Relaxed surfaces of YInO3 (P63cm)

Miller indices refer to the conventional cell with roughly a = 6.3 Å, c = 12.3 Å. A slab's termination, or an adsorbate's site, needn't be the most stable one. Unless it was free, the lattice is the bulk crystal's, which may come from another functional.

A (11-20) slab with OH added as an adsorbate (1 H, 18 In, 55 O and 18 Y atoms, net moment 1 μB), relaxed in HSE06+D4 with the first 51 atoms held:
92
Lattice="10.8919 0 0 0 12.2702 0 0 0 24.0299" pbc="T T F"
O 0 1.938 6.476
O 3.502 10.316 6.611
O 7.39 10.316 6.611
O 3.743 2.069 6.667
O 7.149 2.069 6.667
In 3.629 0.052 6.768
In 7.263 0.052 6.768
O 0 10.192 6.759
In 0 12.195 6.759
O 1.82 6.726 7.548
O 9.072 6.726 7.548
O 5.446 5.57 7.591
Y 1.781 2.744 7.707
Y 9.111 2.744 7.707
Y 5.446 3.273 7.679
Y 1.845 9.073 7.696
Y 9.047 9.073 7.696
O 1.808 0.313 7.819
O 9.084 0.313 7.819
Y 5.446 9.633 7.752
O 5.446 11.991 7.829
O 0 4.047 8.36
In 0 6.189 8.414
In 3.625 6.157 8.43
In 7.267 6.157 8.43
O 3.848 8.312 8.555
O 7.044 8.312 8.555
O 3.397 4.027 8.71
O 7.495 4.027 8.71
O 0 8.342 8.862
O 5.446 2.137 9.58
O 1.983 10.198 9.666
O 8.909 10.198 9.666
O 1.649 2.105 9.834
O 9.243 2.105 9.834
In 1.813 0 9.915
In 5.446 0.042 9.927
In 9.078 0 9.915
O 5.446 10.229 9.95
O 0 5.741 10.59
O 3.622 6.51 10.606
O 7.27 6.51 10.606
Y 3.624 2.888 10.772
Y 7.268 2.888 10.772
Y 0 3.351 10.757
Y 3.624 9.023 10.758
Y 7.268 9.023 10.758
Y 0 9.486 10.773
O 3.622 0.375 10.924
O 7.27 0.375 10.924
O 0 11.876 10.94
O 5.45 4.082 11.527
In 1.829 6.119 11.641
In 9.066 6.147 11.634
In 5.449 6.181 11.566
O 1.647 8.222 11.679
O 9.243 8.235 11.685
O 8.925 4.076 11.834
O 1.912 4.013 11.881
O 5.458 8.298 11.916
O 10.741 2.097 12.678
O 3.381 10.203 12.762
O 7.574 10.242 12.779
O 3.869 2.186 12.933
In 7.271 0.054 13.034
O 7.07 2.175 12.966
In 3.658 0.037 13.071
In 0.128 12.231 13.088
O 0.018 10.168 13.16
O 5.439 5.849 13.592
Y 5.445 3.539 13.741
O 1.901 6.427 13.734
O 9.022 6.406 13.743
Y 8.981 3.131 13.844
Y 1.83 8.837 13.799
Y 9.098 8.835 13.805
Y 5.447 9.426 13.807
O 1.862 0.638 13.944
O 9.212 0.719 13.865
Y 1.933 2.989 13.881
O 5.476 11.727 13.89
O 0.024 4.076 14.682
In 0.022 6.079 14.675
O 3.508 4.166 14.834
O 7.36 4.204 14.849
O 3.758 8.279 14.777
O 7.159 8.286 14.766
In 3.792 6.214 14.885
In 7.087 6.236 14.891
O 0.014 8.073 14.986
O 5.433 6.255 16.342
H 5.416 7.111 16.777

A (11-20) slab (18 In, 54 O and 18 Y atoms), relaxed in HSE06+D4 with the first 51 atoms held:
90
Lattice="10.8919 0 0 0 12.2702 0 0 0 24.0299" pbc="T T F"
O 0 1.938 6.476
O 3.502 10.316 6.611
O 7.39 10.316 6.611
O 3.743 2.069 6.667
O 7.149 2.069 6.667
In 3.629 0.052 6.768
In 7.263 0.052 6.768
O 0 10.192 6.759
In 0 12.195 6.759
O 1.82 6.726 7.548
O 9.072 6.726 7.548
O 5.446 5.57 7.591
Y 1.781 2.744 7.707
Y 9.111 2.744 7.707
Y 5.446 3.273 7.679
Y 1.845 9.073 7.696
Y 9.047 9.073 7.696
O 1.808 0.313 7.819
O 9.084 0.313 7.819
Y 5.446 9.633 7.752
O 5.446 11.991 7.829
O 0 4.047 8.36
In 0 6.189 8.414
In 3.625 6.157 8.43
In 7.267 6.157 8.43
O 3.848 8.312 8.555
O 7.044 8.312 8.555
O 3.397 4.027 8.71
O 7.495 4.027 8.71
O 0 8.342 8.862
O 5.446 2.137 9.58
O 1.983 10.198 9.666
O 8.909 10.198 9.666
O 1.649 2.105 9.834
O 9.243 2.105 9.834
In 1.813 0 9.915
In 5.446 0.042 9.927
In 9.078 0 9.915
O 5.446 10.229 9.95
O 0 5.741 10.59
O 3.622 6.51 10.606
O 7.27 6.51 10.606
Y 3.624 2.888 10.772
Y 7.268 2.888 10.772
Y 0 3.351 10.757
Y 3.624 9.023 10.758
Y 7.268 9.023 10.758
Y 0 9.486 10.773
O 3.622 0.375 10.924
O 7.27 0.375 10.924
O 0 11.876 10.94
O 5.446 4.095 11.557
In 1.813 6.134 11.584
In 9.078 6.134 11.584
In 5.446 6.175 11.571
O 1.649 8.239 11.671
O 9.243 8.239 11.671
O 1.983 4.065 11.84
O 8.909 4.065 11.84
O 5.446 8.27 11.925
O 0 2.218 12.648
O 3.394 10.156 12.794
O 7.498 10.156 12.794
O 3.849 2.185 12.952
O 7.043 2.185 12.952
In 3.624 0.018 13.068
In 7.268 0.018 13.068
In 0 0.051 13.085
O 0 10.174 13.141
Y 5.446 3.504 13.739
O 5.446 5.853 13.654
O 1.808 6.444 13.663
O 9.084 6.444 13.663
Y 1.846 2.942 13.792
Y 9.046 2.942 13.792
Y 1.779 8.871 13.781
Y 9.112 8.871 13.781
Y 5.446 9.403 13.808
O 1.82 0.59 13.922
O 9.072 0.59 13.922
O 5.446 11.7 13.877
O 0 4.065 14.723
In 0 6.055 14.702
In 3.628 6.186 14.693
In 7.263 6.186 14.693
O 3.741 8.191 14.807
O 7.151 8.191 14.807
O 3.504 4.193 14.868
O 7.388 4.193 14.868
O 0 8.057 14.996
